Relaxed structures from a DFT study of B at the coincidence interface of Rh(111) with N-terminated wurtzite AlN(000-1)

They can include metastable forms and reference structures, such as a clean host or a free molecule. Learned potentials proposed many of the starting structures, and made any amorphous part.

A periodic cell (Al36BN36Rh84), relaxed in r2SCAN with the first 30 atoms held:
157
Lattice="8.0621 4.6547 0 -8.0621 4.6547 0 0 0 25.6194" pbc="T T T"
N -0.891 1.541 21.264
N -3.59 3.099 21.264
N 1.785 3.099 21.264
N -6.266 4.657 21.264
N -0.891 4.657 21.264
N 4.484 4.657 21.264
N -3.579 6.196 21.264
N 1.796 6.196 21.264
N -0.902 7.754 21.264
Al -2.676 1.566 21.894
Al 2.699 1.566 21.894
Al -0.02 3.099 21.894
Al 5.354 3.098 21.894
Al -2.676 4.632 21.894
Al 2.699 4.632 21.894
Al 0.011 6.221 21.894
Al 2.667 7.753 21.894
Al 0.012 9.287 21.894
Rh -1.791 3.099 24.238
Rh 3.584 3.099 24.238
Rh 0.897 7.754 24.238
Rh -0.451 0.773 24.287
Rh -4.474 3.101 24.287
Rh 0.9 3.101 24.287
Rh -5.821 5.422 24.287
Rh -3.138 5.429 24.287
Rh -0.447 5.422 24.287
Rh 2.237 5.428 24.287
Rh 4.928 5.422 24.287
Rh -1.787 7.756 24.287
Rh -3.145 2.3 0.832
Rh -0.464 2.336 0.833
Rh 2.228 2.3 0.833
Rh -7.21 4.641 0.832
Rh -4.504 4.643 0.845
Rh -1.835 4.641 0.833
Rh 0.871 4.644 0.845
Rh 3.539 4.64 0.833
Rh 6.247 4.644 0.845
Rh -3.152 6.989 0.834
Rh -0.459 6.955 0.833
Rh 2.222 6.991 0.833
Rh -1.828 1.537 3.014
Rh 0.853 1.537 3.005
Rh -5.87 3.869 3.012
Rh -3.18 3.851 3.009
Rh -0.494 3.87 3.013
Rh 2.194 3.859 3.013
Rh 4.88 3.868 3.012
Rh -4.516 6.19 3.013
Rh -1.837 6.191 3.007
Rh 0.858 6.193 3.013
Rh 3.54 6.191 3.005
Rh -0.496 8.515 3.011
Rh -0.508 0.757 5.205
Rh -4.547 3.084 5.197
Rh -1.853 3.083 5.202
Rh 0.833 3.083 5.197
Rh 3.518 3.078 5.197
Rh -5.889 5.411 5.204
Rh -3.198 5.405 5.194
Rh -0.513 5.414 5.202
Rh 2.172 5.412 5.199
Rh 4.863 5.412 5.194
Rh -1.856 7.734 5.199
Rh 0.827 7.743 5.196
Rh -3.222 2.311 7.37
Rh -0.525 2.3 7.391
Rh 2.151 2.306 7.388
Rh -7.245 4.634 7.397
Rh -4.567 4.633 7.398
Rh -1.865 4.63 7.379
Rh 0.819 4.635 7.399
Rh 3.504 4.629 7.361
Rh 6.197 4.632 7.391
Rh -3.22 6.937 7.375
Rh -0.534 6.962 7.389
Rh 2.141 6.963 7.375
Rh -3.261 3.83 9.549
Rh 4.842 3.805 9.476
Rh 3.453 6.221 9.504
Rh -1.866 1.529 9.553
Rh 0.792 1.528 9.62
Rh 2.133 3.829 9.566
Rh -5.944 3.885 9.604
Rh -0.526 3.869 9.557
Rh -4.555 6.158 9.583
Rh -1.88 6.164 9.597
Rh 0.823 6.172 9.587
Rh -0.562 8.493 9.592
Rh 4.684 5.319 11.508
Rh 3.463 3.051 11.673
Rh -1.929 3.157 11.658
Rh 0.774 7.708 11.699
Rh -4.687 3.061 11.814
Rh 0.679 3.075 11.823
Rh -3.21 5.326 11.778
Rh 2.164 5.31 11.788
Rh -5.873 5.492 11.812
Rh -0.494 5.494 11.784
Rh -2.012 7.718 11.8
Rh -0.503 0.661 11.869
B -2.186 1.514 12.785
N -2.636 4.673 13.821
N 2.762 4.698 13.822
N -5.331 6.196 13.828
N 0.044 6.209 13.815
N -5.261 3.093 13.871
N 0.115 3.124 13.897
N -8.003 4.678 13.888
N -2.608 7.778 13.86
N -2.533 1.579 14.15
Al 1.889 3.129 14.382
Al -6.194 4.639 14.384
Al 4.533 4.642 14.425
Al -0.835 4.66 14.379
Al -3.526 6.222 14.365
Al 1.846 6.22 14.377
Al -0.835 7.767 14.391
Al -3.519 3.165 14.464
Al -0.681 1.579 14.553
N -3.53 3.123 16.345
N 1.863 3.116 16.298
N -6.218 4.65 16.296
N -0.851 4.656 16.294
N 4.524 4.656 16.318
N -3.536 6.216 16.282
N 1.834 6.216 16.291
N -0.84 7.764 16.303
N -0.8 1.565 16.404
Al -2.627 1.559 16.891
Al -5.329 3.105 16.893
Al 0.075 3.134 16.914
Al -7.996 4.641 16.916
Al -2.638 4.675 16.897
Al 2.735 4.667 16.89
Al -5.325 6.209 16.877
Al 0.044 6.21 16.88
Al -2.639 7.759 16.883
N -2.656 1.554 18.788
N -5.349 3.102 18.786
N 0.037 3.118 18.8
N -8.026 4.646 18.802
N -2.656 4.662 18.789
N 2.717 4.66 18.785
N -5.346 6.207 18.777
N 0.029 6.208 18.778
N -2.659 7.758 18.781
Al -0.863 1.552 19.362
Al -3.558 3.104 19.364
Al 1.823 3.106 19.371
Al -6.238 4.656 19.372
Al -0.867 4.663 19.373
Al 4.509 4.659 19.365
Al -3.557 6.208 19.368
Al 1.817 6.206 19.369
Al -0.873 7.755 19.37

A periodic cell (Al36BN36Rh84), relaxed in r2SCAN with the first 30 atoms held:
157
Lattice="8.0621 4.6547 0 -8.0621 4.6547 0 0 0 25.6194" pbc="T T T"
N -0.891 1.541 21.264
N -3.59 3.099 21.264
N 1.785 3.099 21.264
N -6.266 4.657 21.264
N -0.891 4.657 21.264
N 4.484 4.657 21.264
N -3.579 6.196 21.264
N 1.796 6.196 21.264
N -0.902 7.754 21.264
Al -2.676 1.566 21.894
Al 2.699 1.566 21.894
Al -0.02 3.099 21.894
Al 5.354 3.098 21.894
Al -2.676 4.632 21.894
Al 2.699 4.632 21.894
Al 0.011 6.221 21.894
Al 2.667 7.753 21.894
Al 0.012 9.287 21.894
Rh -1.791 3.099 24.238
Rh 3.584 3.099 24.238
Rh 0.897 7.754 24.238
Rh -0.451 0.773 24.287
Rh -4.474 3.101 24.287
Rh 0.9 3.101 24.287
Rh -5.821 5.422 24.287
Rh -3.138 5.429 24.287
Rh -0.447 5.422 24.287
Rh 2.237 5.428 24.287
Rh 4.928 5.422 24.287
Rh -1.787 7.756 24.287
Rh -3.121 2.285 0.831
Rh -0.44 2.32 0.833
Rh 2.255 2.284 0.826
Rh -7.186 4.626 0.832
Rh -4.478 4.628 0.846
Rh -1.81 4.625 0.83
Rh 0.896 4.627 0.843
Rh 3.563 4.625 0.831
Rh 6.271 4.629 0.844
Rh -0.433 6.94 0.831
Rh -3.126 6.974 0.833
Rh 2.248 6.974 0.832
Rh -1.783 1.51 3.01
Rh 0.899 1.508 3.004
Rh -5.824 3.84 3.009
Rh -3.136 3.831 3.008
Rh -0.449 3.84 3.011
Rh 2.24 3.822 3.007
Rh 4.926 3.841 3.009
Rh -4.469 6.163 3.013
Rh -1.788 6.163 3.002
Rh 0.904 6.161 3.009
Rh 3.584 6.16 3.004
Rh -0.447 8.486 3.01
Rh -0.45 0.717 5.2
Rh -4.477 3.038 5.193
Rh -1.794 3.046 5.191
Rh 0.895 3.043 5.198
Rh 3.587 3.042 5.196
Rh -5.82 5.371 5.19
Rh -3.126 5.369 5.2
Rh -0.448 5.37 5.199
Rh 2.243 5.364 5.193
Rh 4.927 5.372 5.196
Rh -1.786 7.697 5.19
Rh 0.896 7.693 5.19
Rh -3.135 2.256 7.384
Rh -0.449 2.256 7.381
Rh 2.239 2.256 7.372
Rh -7.159 4.576 7.359
Rh -4.467 4.577 7.383
Rh -1.783 4.579 7.387
Rh 0.897 4.569 7.405
Rh 3.594 4.573 7.381
Rh 6.286 4.586 7.381
Rh -3.125 6.901 7.376
Rh -0.45 6.904 7.383
Rh 2.241 6.868 7.351
Rh -5.82 3.71 9.441
Rh 0.874 1.475 9.527
Rh 4.962 3.823 9.522
Rh -4.436 6.118 9.523
Rh -1.759 1.458 9.572
Rh -3.145 3.769 9.593
Rh -0.458 3.814 9.6
Rh 2.23 3.767 9.581
Rh -1.788 6.11 9.611
Rh 0.92 6.087 9.57
Rh 3.595 6.101 9.601
Rh -0.458 8.419 9.574
Rh -5.872 5.244 11.492
Rh -1.769 2.991 11.692
Rh 3.601 3.045 11.653
Rh 0.901 7.65 11.655
Rh -0.413 0.585 11.805
Rh -4.593 3.013 11.78
Rh -3.084 5.243 11.826
Rh 2.291 5.258 11.82
Rh -0.397 5.425 11.8
Rh 4.982 5.436 11.772
Rh -1.906 7.665 11.783
Rh 0.839 2.986 11.904
B 2.502 1.899 12.86
N -2.695 1.59 13.806
N -5.36 3.184 13.831
N 5.39 3.153 13.842
N -0.02 6.236 13.821
N -0.006 0.077 13.855
N 0.017 3.154 13.905
N -2.732 4.743 13.874
N 2.665 4.762 13.89
N 2.675 1.688 14.223
Al -0.906 1.604 14.395
Al -3.585 3.153 14.376
Al -6.294 4.685 14.43
Al -0.924 4.704 14.384
Al 4.472 4.706 14.378
Al 1.777 6.299 14.381
Al -0.891 7.813 14.369
Al -3.52 6.288 14.493
Al 1.733 3.3 14.561
N -0.906 1.597 16.306
N -3.581 3.141 16.292
N -6.282 4.686 16.326
N -0.91 4.693 16.298
N 4.472 4.69 16.295
N 1.78 6.268 16.297
N -0.892 7.8 16.287
N 1.771 3.191 16.413
N -3.565 6.257 16.368
Al -0.009 0.038 16.889
Al -2.694 1.588 16.882
Al 2.681 1.601 16.887
Al -5.374 3.145 16.891
Al -0.03 3.148 16.918
Al 5.386 3.156 16.904
Al -2.689 4.686 16.901
Al 2.691 4.731 16.918
Al -0.008 6.246 16.88
N -0.004 0.021 18.785
N -2.69 1.574 18.78
N 2.684 1.576 18.788
N -5.375 3.126 18.786
N -0.015 3.125 18.803
N 5.377 3.133 18.794
N -2.689 4.671 18.792
N 2.693 4.691 18.803
N -0.003 6.228 18.779
Al -0.901 1.567 19.37
Al -3.587 3.12 19.37
Al 1.786 3.127 19.361
Al -6.271 4.679 19.364
Al -0.899 4.679 19.374
Al 4.482 4.681 19.375
Al -3.584 6.225 19.362
Al 1.789 6.231 19.372
Al -0.897 7.778 19.37

A periodic cell (Al36BN36Rh84), relaxed in r2SCAN with the first 30 atoms held:
157
Lattice="8.0621 4.6547 0 -8.0621 4.6547 0 0 0 25.6194" pbc="T T T"
N -0.891 1.541 21.264
N -3.59 3.099 21.264
N 1.785 3.099 21.264
N -6.266 4.657 21.264
N -0.891 4.657 21.264
N 4.484 4.657 21.264
N -3.579 6.196 21.264
N 1.796 6.196 21.264
N -0.902 7.754 21.264
Al -2.676 1.566 21.894
Al 2.699 1.566 21.894
Al -0.02 3.099 21.894
Al 5.354 3.098 21.894
Al -2.676 4.632 21.894
Al 2.699 4.632 21.894
Al 0.011 6.221 21.894
Al 2.667 7.753 21.894
Al 0.012 9.287 21.894
Rh -1.791 3.099 24.238
Rh 3.584 3.099 24.238
Rh 0.897 7.754 24.238
Rh -0.451 0.773 24.287
Rh -4.474 3.101 24.287
Rh 0.9 3.101 24.287
Rh -5.821 5.422 24.287
Rh -3.138 5.429 24.287
Rh -0.447 5.422 24.287
Rh 2.237 5.428 24.287
Rh 4.928 5.422 24.287
Rh -1.787 7.756 24.287
Rh -3.124 2.306 0.837
Rh -0.442 2.341 0.837
Rh 2.252 2.307 0.837
Rh -7.188 4.647 0.837
Rh -1.813 4.646 0.837
Rh 3.562 4.648 0.836
Rh 6.27 4.65 0.848
Rh -3.129 6.996 0.837
Rh -0.437 6.961 0.836
Rh 2.245 6.997 0.837
Rh -4.48 4.65 0.85
Rh 0.895 4.65 0.851
Rh -1.786 1.547 3.021
Rh 0.896 1.548 3.013
Rh -5.828 3.881 3.019
Rh -3.139 3.867 3.02
Rh -0.452 3.879 3.02
Rh 2.237 3.87 3.02
Rh 4.922 3.88 3.021
Rh -4.472 6.203 3.019
Rh -1.793 6.201 3.014
Rh 0.9 6.203 3.02
Rh 3.581 6.203 3.014
Rh -0.451 8.523 3.021
Rh -0.445 0.772 5.207
Rh -4.483 3.099 5.214
Rh -1.795 3.101 5.209
Rh 0.894 3.099 5.212
Rh 3.579 3.096 5.209
Rh -5.824 5.427 5.213
Rh -3.137 5.424 5.213
Rh -0.451 5.425 5.211
Rh 2.237 5.426 5.211
Rh 4.922 5.429 5.207
Rh -1.795 7.749 5.208
Rh 0.897 7.752 5.209
Rh -3.151 2.326 7.397
Rh -0.436 2.317 7.386
Rh 2.24 2.332 7.397
Rh -1.788 4.642 7.397
Rh -7.16 4.66 7.396
Rh -4.481 4.651 7.421
Rh 0.894 4.65 7.414
Rh 3.579 4.664 7.385
Rh 6.268 4.651 7.389
Rh -3.133 6.965 7.396
Rh -0.462 6.969 7.386
Rh 2.228 6.977 7.397
Rh -1.774 1.632 9.531
Rh 4.84 3.851 9.529
Rh -0.389 8.467 9.531
Rh 0.908 1.556 9.618
Rh -5.829 3.908 9.605
Rh -3.165 3.855 9.604
Rh -0.449 3.905 9.599
Rh 2.21 3.86 9.6
Rh -4.452 6.189 9.605
Rh -1.795 6.183 9.618
Rh 0.919 6.185 9.599
Rh 3.564 6.211 9.618
B 6.266 4.65 10.776
Rh -1.784 3.123 11.705
Rh 3.553 3.096 11.706
Rh 0.906 7.73 11.706
Rh -4.604 3.114 11.817
Rh 0.778 3.103 11.813
Rh -3.093 5.314 11.815
Rh 2.287 5.324 11.812
Rh -5.753 5.523 11.816
Rh -0.39 5.52 11.812
Rh -0.307 0.7 11.949
Rh 4.913 5.588 11.948
Rh -1.928 7.663 11.947
N -5.353 3.096 13.846
N 0.014 3.098 13.845
N -2.699 4.669 13.844
N 2.678 4.661 13.844
N -5.388 6.181 13.846
N -0.008 6.187 13.844
N -0.008 0.02 13.918
N 5.353 6.181 13.919
N -2.662 7.744 13.919
Al -0.906 1.563 14.422
Al -3.581 3.107 14.399
Al 1.793 3.095 14.383
Al -6.265 4.641 14.399
Al -0.9 4.647 14.382
Al 4.468 4.632 14.422
Al -3.594 6.198 14.398
Al 1.791 6.203 14.382
Al -0.877 7.751 14.422
N -0.901 1.558 16.32
N -3.579 3.102 16.304
N 1.797 3.097 16.293
N -6.27 4.643 16.304
N -0.9 4.645 16.293
N 4.47 4.639 16.32
N -3.59 6.203 16.304
N 1.789 6.206 16.293
N -0.883 7.75 16.32
Al 0.003 3.103 16.884
Al 2.681 4.65 16.884
Al -8.06 4.654 16.886
Al -2.688 4.652 16.884
Al -5.377 6.199 16.883
Al 0.002 6.196 16.884
Al 5.369 6.201 16.886
Al -2.685 7.748 16.886
Al 2.689 7.751 16.883
N 0.001 3.101 18.782
N -2.686 4.65 18.782
N 2.685 4.649 18.782
N -5.375 6.203 18.782
N 0.002 6.2 18.782
N 5.373 6.202 18.784
N -2.687 7.751 18.784
N 2.687 7.752 18.781
N 0.002 9.306 18.784
Al -0.895 1.546 19.362
Al -3.585 3.099 19.364
Al 1.789 3.099 19.366
Al -6.269 4.652 19.364
Al -0.894 4.652 19.366
Al 4.48 4.651 19.362
Al -3.582 6.199 19.364
Al 1.793 6.199 19.366
Al -0.896 7.753 19.362

A periodic cell (Al36BN36Rh83), relaxed in r2SCAN with the first 30 atoms held:
156
Lattice="8.0621 4.6547 0 -8.0621 4.6547 0 0 0 25.6194" pbc="T T T"
N -0.891 1.541 21.264
N -3.59 3.099 21.264
N 1.785 3.099 21.264
N -6.266 4.657 21.264
N -0.891 4.657 21.264
N 4.484 4.657 21.264
N -3.579 6.196 21.264
N 1.796 6.196 21.264
N -0.902 7.754 21.264
Al -2.676 1.566 21.894
Al 2.699 1.566 21.894
Al -0.02 3.099 21.894
Al 5.354 3.098 21.894
Al -2.676 4.632 21.894
Al 2.699 4.632 21.894
Al 0.011 6.221 21.894
Al 2.667 7.753 21.894
Al 0.012 9.287 21.894
Rh -1.791 3.099 24.238
Rh 3.584 3.099 24.238
Rh 0.897 7.754 24.238
Rh -0.451 0.773 24.287
Rh -4.474 3.101 24.287
Rh 0.9 3.101 24.287
Rh -5.821 5.422 24.287
Rh -3.138 5.429 24.287
Rh -0.447 5.422 24.287
Rh 2.237 5.428 24.287
Rh 4.928 5.422 24.287
Rh -1.787 7.756 24.287
Rh -3.123 2.304 0.843
Rh -0.44 2.342 0.843
Rh 2.252 2.307 0.84
Rh -7.187 4.647 0.844
Rh -1.814 4.647 0.843
Rh 3.563 4.646 0.84
Rh -3.13 6.995 0.841
Rh -0.437 6.961 0.844
Rh 2.246 6.995 0.845
Rh -4.481 4.65 0.856
Rh 0.896 4.649 0.856
Rh 6.269 4.648 0.856
Rh -1.785 1.548 3.029
Rh 0.894 1.545 3.026
Rh -5.827 3.879 3.032
Rh -3.137 3.867 3.029
Rh -0.453 3.879 3.029
Rh 2.236 3.868 3.028
Rh 4.923 3.88 3.028
Rh -4.472 6.201 3.028
Rh -1.789 6.201 3.026
Rh 0.902 6.202 3.032
Rh 3.582 6.204 3.026
Rh -0.45 8.522 3.032
Rh -0.45 0.769 5.23
Rh -4.481 3.098 5.231
Rh -1.793 3.097 5.221
Rh 0.897 3.094 5.222
Rh 3.582 3.097 5.22
Rh -5.83 5.42 5.225
Rh -3.135 5.429 5.222
Rh -0.449 5.424 5.23
Rh 2.237 5.432 5.225
Rh 4.921 5.424 5.222
Rh -1.786 7.75 5.225
Rh 0.894 7.752 5.234
Rh -3.134 2.316 7.414
Rh -0.446 2.326 7.414
Rh 2.235 2.314 7.4
Rh -7.165 4.65 7.437
Rh -4.475 4.638 7.414
Rh -1.8 4.649 7.415
Rh 0.882 4.649 7.414
Rh 3.576 4.654 7.4
Rh 6.275 4.659 7.414
Rh -3.13 6.978 7.4
Rh -0.452 6.978 7.437
Rh 2.237 6.973 7.436
Rh -1.734 1.542 9.61
Rh -3.17 3.822 9.61
Rh 2.224 3.838 9.583
Rh -5.829 3.918 9.624
Rh -0.477 3.926 9.609
Rh 4.901 3.902 9.582
Rh -4.444 6.204 9.584
Rh -1.803 6.222 9.65
Rh 0.935 6.18 9.626
Rh 3.566 6.18 9.65
Rh -0.488 8.501 9.625
Rh 0.917 1.542 9.65
B 3.579 3.097 11.275
Rh -1.795 3.097 11.692
Rh 0.892 7.753 11.7
Rh -0.348 0.638 11.793
Rh -4.65 3.072 11.794
Rh 0.712 3.128 11.827
Rh 2.565 4.974 11.841
Rh -3.076 5.252 11.827
Rh -0.389 5.58 11.794
Rh 5.041 5.565 11.827
Rh -5.599 5.937 11.841
Rh -2.352 7.692 11.841
N -0.001 0.006 13.802
N 0.026 3.101 13.848
N -2.705 4.67 13.847
N -0.012 6.194 13.803
N 5.364 6.176 13.847
N 2.697 7.746 13.804
N 2.684 4.663 13.896
N -5.387 6.193 13.897
N -2.677 7.747 13.897
Al -0.894 1.547 14.37
Al -3.585 3.095 14.371
Al 1.807 3.103 14.405
Al -6.27 4.643 14.368
Al 4.474 4.632 14.405
Al -0.899 4.651 14.371
Al -3.597 6.212 14.405
Al 1.784 6.202 14.368
Al -0.893 7.757 14.368
N -0.897 1.55 16.28
N -3.58 3.096 16.281
N 1.794 3.099 16.309
N -6.275 4.639 16.282
N -0.9 4.647 16.28
N 4.478 4.647 16.309
N -3.586 6.203 16.309
N 1.784 6.21 16.282
N -0.885 7.754 16.281
Al -0.001 3.099 16.872
Al -2.689 4.649 16.872
Al 2.684 4.655 16.875
Al -5.379 6.196 16.875
Al -0.002 6.202 16.87
Al 5.375 6.201 16.872
Al -2.682 7.752 16.874
Al 2.687 7.751 16.87
Al 0 9.305 16.87
N -2.685 1.549 18.774
N -0.003 3.099 18.774
N -2.686 4.647 18.774
N 2.687 4.652 18.777
N -5.376 6.2 18.777
N 0 6.202 18.773
N -2.685 7.753 18.777
N 2.688 7.753 18.773
N 0 9.305 18.773
Al -0.894 1.546 19.36
Al -3.585 3.098 19.36
Al 1.789 3.099 19.357
Al -6.269 4.651 19.36
Al -0.895 4.652 19.36
Al 4.481 4.652 19.357
Al -3.582 6.199 19.357
Al 1.792 6.2 19.36
Al -0.897 7.754 19.36

A periodic cell (Al36BN36Rh84), relaxed in r2SCAN with the first 30 atoms held:
157
Lattice="8.0621 4.6547 0 -8.0621 4.6547 0 0 0 25.6194" pbc="T T T"
N -0.891 1.541 21.264
N -3.59 3.099 21.264
N 1.785 3.099 21.264
N -6.266 4.657 21.264
N -0.891 4.657 21.264
N 4.484 4.657 21.264
N -3.579 6.196 21.264
N 1.796 6.196 21.264
N -0.902 7.754 21.264
Al -2.676 1.566 21.894
Al 2.699 1.566 21.894
Al -0.02 3.099 21.894
Al 5.354 3.098 21.894
Al -2.676 4.632 21.894
Al 2.699 4.632 21.894
Al 0.011 6.221 21.894
Al 2.667 7.753 21.894
Al 0.012 9.287 21.894
Rh -1.791 3.099 24.238
Rh 3.584 3.099 24.238
Rh 0.897 7.754 24.238
Rh -0.451 0.773 24.287
Rh -4.474 3.101 24.287
Rh 0.9 3.101 24.287
Rh -5.821 5.422 24.287
Rh -3.138 5.429 24.287
Rh -0.447 5.422 24.287
Rh 2.237 5.428 24.287
Rh 4.928 5.422 24.287
Rh -1.787 7.756 24.287
Rh -3.125 2.31 0.837
Rh -0.444 2.345 0.836
Rh 2.249 2.311 0.837
Rh -7.19 4.651 0.838
Rh -1.815 4.651 0.837
Rh 0.893 4.653 0.85
Rh 3.561 4.651 0.839
Rh -3.131 7 0.839
Rh -0.438 6.964 0.839
Rh 2.244 7 0.839
Rh -4.482 4.654 0.851
Rh 6.268 4.653 0.851
Rh -1.79 1.555 3.022
Rh 0.891 1.555 3.015
Rh -5.832 3.887 3.021
Rh -3.142 3.876 3.021
Rh -0.456 3.887 3.023
Rh 2.234 3.876 3.022
Rh 4.921 3.886 3.022
Rh -4.478 6.21 3.022
Rh -1.797 6.208 3.014
Rh 0.898 6.207 3.021
Rh 3.579 6.21 3.017
Rh -0.454 8.53 3.023
Rh -0.452 0.778 5.211
Rh -4.488 3.107 5.214
Rh -1.8 3.11 5.208
Rh 0.891 3.109 5.209
Rh 3.578 3.108 5.212
Rh -5.827 5.435 5.213
Rh -3.139 5.438 5.215
Rh -0.455 5.439 5.21
Rh 2.233 5.436 5.217
Rh 4.918 5.437 5.214
Rh -1.8 7.763 5.219
Rh 0.891 7.763 5.215
Rh -0.458 2.333 7.381
Rh -3.149 2.353 7.399
Rh 2.232 2.351 7.392
Rh -7.172 4.652 7.392
Rh -4.488 4.665 7.42
Rh -1.803 4.664 7.394
Rh 0.894 4.661 7.417
Rh 3.587 4.667 7.399
Rh 6.27 4.65 7.414
Rh -3.147 6.985 7.4
Rh -0.46 6.983 7.402
Rh 2.232 6.981 7.399
Rh -1.867 1.515 9.536
Rh 0.966 1.514 9.544
Rh -5.84 3.901 9.596
Rh -3.176 3.881 9.606
Rh 2.224 3.879 9.596
Rh 4.906 3.902 9.604
Rh -0.47 3.99 9.56
Rh -4.457 6.223 9.605
Rh -1.812 6.225 9.623
Rh 0.927 6.214 9.602
Rh 3.571 6.222 9.622
Rh -0.473 8.495 9.605
B -0.46 2.305 10.76
Rh 3.553 3.121 11.705
Rh 0.921 7.765 11.695
Rh -4.59 3.119 11.813
Rh -3.112 5.405 11.785
Rh 2.296 5.376 11.802
Rh -5.761 5.536 11.832
Rh 4.965 5.541 11.834
Rh -0.407 5.587 11.831
Rh -1.937 7.784 11.827
Rh -0.395 0.597 11.897
Rh -1.877 3.208 11.872
Rh 0.836 3.202 11.969
N -2.686 4.636 13.808
N 2.673 4.647 13.837
N 2.703 7.739 13.84
N -0.011 0.008 13.898
N 0.034 3.094 13.927
N -5.381 6.166 13.861
N -0.015 6.178 13.858
N 5.363 6.171 13.86
N -2.662 7.738 13.853
Al -0.903 1.546 14.419
Al -3.587 3.082 14.389
Al 1.819 3.076 14.435
Al -6.271 4.629 14.395
Al -0.894 4.643 14.403
Al 4.474 4.627 14.381
Al -3.579 6.185 14.373
Al 1.786 6.191 14.382
Al -0.888 7.745 14.399
N -0.901 1.547 16.316
N -3.576 3.091 16.293
N 1.809 3.088 16.323
N -6.27 4.634 16.302
N -0.901 4.64 16.305
N 4.476 4.634 16.292
N -3.58 6.192 16.284
N 1.791 6.196 16.292
N -0.888 7.744 16.304
Al 0.004 3.093 16.885
Al -2.687 4.642 16.883
Al 2.692 4.648 16.886
Al -5.366 6.184 16.885
Al 0.001 6.193 16.882
Al 5.371 6.19 16.882
Al -2.684 7.742 16.875
Al 2.69 7.743 16.879
Al 0.001 9.298 16.882
N 0.002 3.095 18.782
N -2.687 4.644 18.78
N 2.69 4.647 18.782
N -5.37 6.195 18.781
N 0.003 6.197 18.78
N 5.374 6.197 18.78
N -2.688 7.747 18.776
N 2.689 7.747 18.778
N 0.002 9.3 18.781
Al -0.894 1.541 19.362
Al -3.585 3.094 19.364
Al 1.792 3.094 19.362
Al -6.268 4.646 19.364
Al -0.893 4.648 19.364
Al 4.482 4.647 19.364
Al -3.579 6.195 19.366
Al 1.794 6.196 19.365
Al -0.897 7.749 19.362
